Relaxed surfaces of Pr3CsRu6Ir2Si6As2 (P-4m2)

Miller indices refer to the conventional cell with roughly a = 4.2 Å, c = 22.1 Å. A slab's termination, or an adsorbate's site, needn't be the most stable one. Unless it was free, the lattice is the bulk crystal's, which may come from another functional.

A (110) slab (8 As, 4 Cs, 8 Ir, 12 Pr, 24 Ru and 24 Si atoms), relaxed in r2SCAN with the first 32 atoms held:
80
Lattice="5.9021 0 0 0 22.1639 0 0 0 28.1842" pbc="T T F"
Pr 0 0 12.617
Si 2.951 1.399 12.617
Si 0 3.635 12.617
Pr 2.951 4.933 12.617
Si 0 6.333 12.617
As 2.951 8.75 12.617
Cs 0 11.082 12.617
As 2.951 13.413 12.617
Si 0 15.831 12.617
Pr 2.951 17.231 12.617
Si 0 18.529 12.617
Si 2.951 20.765 12.617
Ru 1.476 2.509 14.092
Ru 4.427 2.509 14.092
Ru 1.476 7.493 14.092
Ir 4.427 7.467 14.092
Ir 1.476 14.697 14.092
Ru 4.427 14.671 14.092
Ru 1.476 19.655 14.092
Ru 4.427 19.655 14.092
Pr 2.951 0 15.568
Si 0 1.399 15.568
Si 2.951 3.635 15.568
Pr 0 4.933 15.568
Si 2.951 6.333 15.568
As 0 8.75 15.568
Cs 2.951 11.082 15.568
As 0 13.413 15.568
Si 2.951 15.831 15.568
Pr 0 17.231 15.568
Si 2.951 18.529 15.568
Si 0 20.765 15.568
Ru 1.52 7.269 8.388
Ir 4.37 7.278 8.413
Ir 1.532 14.886 8.413
Ru 4.382 14.895 8.388
Cs 2.951 11.082 9.028
Pr 5.885 5.024 9.552
As 0.019 8.674 9.582
As 5.883 13.49 9.582
Pr 0.017 17.14 9.552
Pr 2.951 0 9.734
Si 0.003 1.187 9.811
Si 2.947 3.721 9.821
Si 2.937 6.179 9.799
Si 2.965 15.985 9.799
Si 2.956 18.443 9.821
Si 5.9 20.977 9.811
Ru 1.456 2.499 11.089
Ru 4.444 2.497 11.088
Ru 1.458 19.667 11.088
Ru 4.446 19.665 11.089
Ir 1.473 7.459 11.168
Ru 4.425 7.494 11.166
Ru 1.477 14.67 11.166
Ir 4.429 14.705 11.168
Ru 1.472 2.497 17.044
Ru 4.433 2.497 17.043
Ru 1.469 19.667 17.043
Ru 4.43 19.667 17.044
Ir 1.482 7.455 17.068
Ru 4.423 7.476 17.05
Ru 1.48 14.688 17.05
Ir 4.421 14.709 17.068
Si 5.88 6.239 18.371
Si 0.022 15.925 18.371
Si 2.952 1.353 18.504
Si 0.001 3.639 18.515
As 2.972 8.587 18.52
As 2.93 13.577 18.52
Si 5.901 18.525 18.515
Si 2.95 20.811 18.504
Pr 2.952 4.775 18.649
Pr 2.95 17.389 18.649
Pr 0 0 18.728
Cs 0 11.082 18.822
Ru 1.478 2.496 19.88
Ru 4.432 2.49 19.879
Ru 1.471 19.674 19.879
Ru 4.425 19.668 19.88
